Relaxed structures: Im-3m Ta(110) on Pnnm CuSe2(010)

15 cells of Ta(110) on 6 of CuSe2(010), with [001] along [100]; the film is strained by +1.3% and −3.7% in the plane and +1.2% along its normal. The learned potential PET-MAD placed the film on the substrate, for up to three pairs of terminations. DFT then relaxed up to 6 Å on each side of the interface, with the rest of the substrate held and the rest of the film rigid, and the same atoms of each slab alone.

The interface (Cu24Se48Ta75), relaxed in r2SCAN+rVV10:
147
Lattice="0 10.012 0 -11.2114 -5.006 0 0 0 35.84" pbc="T T F"
Se -7.483 -1.093 6.529
Se -3.746 -1.093 6.529
Se -7.483 3.913 6.529
Se -3.746 3.913 6.529
Se -0.009 3.913 6.529
Se -0.009 8.919 6.529
Cu -9.351 -2.454 7.441
Cu -5.614 -2.454 7.441
Cu -9.351 2.552 7.441
Cu -5.614 2.552 7.441
Cu -1.877 2.552 7.441
Cu -1.877 7.558 7.441
Se -7.48 0.889 7.803
Se -3.743 0.889 7.803
Se -0.006 0.889 7.803
Se -7.48 5.895 7.803
Se -3.743 5.895 7.803
Se -0.006 5.895 7.803
Se -9.348 -1.537 9.722
Se -5.611 -1.537 9.722
Se -9.348 3.469 9.722
Se -5.611 3.469 9.722
Se -1.874 3.469 9.722
Se -1.874 8.475 9.722
Cu -7.481 0.02 10.354
Cu -3.744 0.02 10.354
Cu -0.006 0.02 10.354
Cu -7.481 5.026 10.354
Cu -3.744 5.026 10.354
Cu -0.006 5.026 10.354
Se -9.347 -3.443 11.084
Se -9.347 1.563 11.084
Se -5.609 1.563 11.084
Se -1.872 1.563 11.084
Se -5.609 6.569 11.084
Se -1.872 6.569 11.084
Se -3.807 4.105 12.682
Se -7.67 4.168 12.653
Se -0.391 9.116 12.732
Se -11.074 -1.066 12.86
Cu -9.585 2.67 13.139
Cu -5.75 2.773 13.106
Cu -9.062 -2.337 13.235
Cu -1.889 2.695 13.181
Se -3.583 -1.155 13.469
Se -7.144 -0.798 13.473
Cu -1.818 7.2 13.463
Cu -5.553 7.377 13.46
Se -7.453 6.013 14.19
Se -11.194 0.798 14.357
Se -3.739 5.761 14.425
Se -11.116 -4.664 14.665
Se -2.346 2.351 15.435
Se -6.049 2.5 15.389
Se -9.736 3.524 15.389
Se -3.516 0.056 15.481
Se -7.424 0.26 15.574
Cu -1.735 4.875 15.738
Cu -7.499 4.257 15.806
Cu -4.065 3.893 15.948
Cu -10.309 3.16 17.668
Se -1.33 7.639 17.781
Cu -6.784 -0.555 17.877
Cu -2.798 -0.45 17.873
Se -0.896 4.457 17.997
Se -8.802 -2.159 18.064
Se -0.606 1.098 18.079
Se -8.873 1.189 18.129
Se -8.396 4.58 18.102
Se -4.907 7.763 18.098
Se -4.719 1.221 18.174
Se -4.632 4.48 18.223
Ta -0.251 2.855 19.941
Ta -0.254 6.2 19.86
Ta -0.289 9.405 19.95
Ta -9.208 -3.869 19.997
Ta -9.175 -0.511 20.017
Ta -2.498 4.504 20.036
Ta -6.963 -2.205 20.07
Ta -4.751 -0.523 20.079
Ta -6.929 1.165 20.084
Ta -2.495 1.157 20.058
Ta -9.144 2.879 20.088
Ta -6.863 4.506 20.132
Ta -4.729 6.177 20.117
Ta -2.558 7.808 20.052
Ta -4.698 2.806 20.157
Ta -0.255 1.143 22.345
Ta -0.253 4.512 22.32
Ta -0.25 7.82 22.331
Ta -9.228 -2.191 22.358
Ta -6.986 -0.507 22.424
Ta -2.474 -0.522 22.41
Ta -4.717 1.136 22.439
Ta -9.229 1.154 22.387
Ta -6.965 2.82 22.442
Ta -2.458 2.816 22.423
Ta -9.219 4.505 22.389
Ta -4.708 4.5 22.448
Ta -2.478 6.161 22.428
Ta -4.728 7.842 22.429
Ta -6.969 6.169 22.452
Ta -9.215 -3.851 24.743
Ta -6.973 -2.183 24.743
Ta -9.215 -0.514 24.743
Ta -4.73 -0.514 24.743
Ta -6.973 1.155 24.743
Ta -2.488 1.155 24.743
Ta -9.215 2.823 24.743
Ta -4.73 2.823 24.743
Ta -0.246 2.823 24.743
Ta -6.973 4.492 24.743
Ta -2.488 4.492 24.743
Ta -4.73 6.161 24.743
Ta -0.246 6.161 24.743
Ta -2.488 7.829 24.743
Ta -0.246 9.498 24.743
Ta -9.213 -2.183 27.126
Ta -6.971 -0.514 27.126
Ta -2.486 -0.514 27.126
Ta -9.213 1.154 27.126
Ta -4.729 1.154 27.126
Ta -0.244 1.154 27.126
Ta -6.971 2.823 27.126
Ta -2.486 2.823 27.126
Ta -9.213 4.492 27.126
Ta -4.729 4.492 27.126
Ta -0.244 4.492 27.126
Ta -6.971 6.16 27.126
Ta -2.486 6.16 27.126
Ta -4.729 7.829 27.126
Ta -0.244 7.829 27.126
Ta -9.209 -3.852 29.355
Ta -6.966 -2.183 29.355
Ta -9.209 -0.514 29.355
Ta -4.724 -0.514 29.355
Ta -6.966 1.154 29.355
Ta -2.482 1.154 29.355
Ta -9.209 2.823 29.355
Ta -4.724 2.823 29.355
Ta -0.24 2.823 29.355
Ta -6.966 4.492 29.355
Ta -2.482 4.492 29.355
Ta -4.724 6.16 29.355
Ta -0.24 6.16 29.355
Ta -2.482 7.829 29.355
Ta -0.24 9.498 29.355

The strained slab of Im-3m Ta(110) alone (Ta75), relaxed in r2SCAN+rVV10:
75
Lattice="0 10.012 0 -11.2114 -5.006 0 0 0 22.4" pbc="T T F"
Ta -9.204 -3.842 6.58
Ta -6.962 -2.173 6.58
Ta -9.204 -0.505 6.58
Ta -4.72 -0.505 6.58
Ta -6.962 1.164 6.58
Ta -2.478 1.164 6.58
Ta -9.204 2.833 6.58
Ta -4.72 2.833 6.58
Ta -0.235 2.833 6.58
Ta -6.962 4.501 6.58
Ta -2.478 4.501 6.58
Ta -4.72 6.17 6.58
Ta -0.235 6.17 6.58
Ta -2.478 7.839 6.58
Ta -0.235 9.507 6.58
Ta -9.204 -2.173 8.851
Ta -6.962 -0.505 8.85
Ta -2.478 -0.505 8.851
Ta -9.204 1.164 8.85
Ta -4.72 1.164 8.85
Ta -0.235 1.164 8.85
Ta -6.962 2.833 8.851
Ta -2.478 2.833 8.851
Ta -9.204 4.501 8.85
Ta -4.72 4.501 8.851
Ta -0.235 4.501 8.851
Ta -6.962 6.17 8.85
Ta -2.478 6.17 8.85
Ta -4.72 7.839 8.851
Ta -0.235 7.839 8.851
Ta -9.204 -3.842 11.201
Ta -6.962 -2.173 11.201
Ta -9.204 -0.505 11.201
Ta -4.72 -0.505 11.201
Ta -6.962 1.164 11.201
Ta -2.477 1.164 11.201
Ta -9.204 2.833 11.201
Ta -4.72 2.833 11.201
Ta -0.235 2.833 11.201
Ta -6.962 4.501 11.201
Ta -2.477 4.501 11.201
Ta -4.72 6.17 11.201
Ta -0.235 6.17 11.201
Ta -2.477 7.839 11.201
Ta -0.235 9.507 11.201
Ta -9.203 -2.174 13.584
Ta -6.96 -0.505 13.584
Ta -2.476 -0.505 13.584
Ta -9.203 1.164 13.584
Ta -4.718 1.164 13.584
Ta -0.233 1.164 13.584
Ta -6.96 2.832 13.584
Ta -2.476 2.832 13.584
Ta -9.203 4.501 13.584
Ta -4.718 4.501 13.584
Ta -0.233 4.501 13.584
Ta -6.96 6.17 13.584
Ta -2.476 6.17 13.584
Ta -4.718 7.838 13.584
Ta -0.233 7.838 13.584
Ta -9.198 -3.842 15.813
Ta -6.956 -2.174 15.813
Ta -9.198 -0.505 15.813
Ta -4.714 -0.505 15.813
Ta -6.956 1.164 15.813
Ta -2.471 1.164 15.813
Ta -9.198 2.832 15.813
Ta -4.714 2.832 15.813
Ta -0.229 2.832 15.813
Ta -6.956 4.501 15.813
Ta -2.471 4.501 15.813
Ta -4.714 6.17 15.813
Ta -0.229 6.17 15.813
Ta -2.471 7.838 15.813
Ta -0.229 9.507 15.813
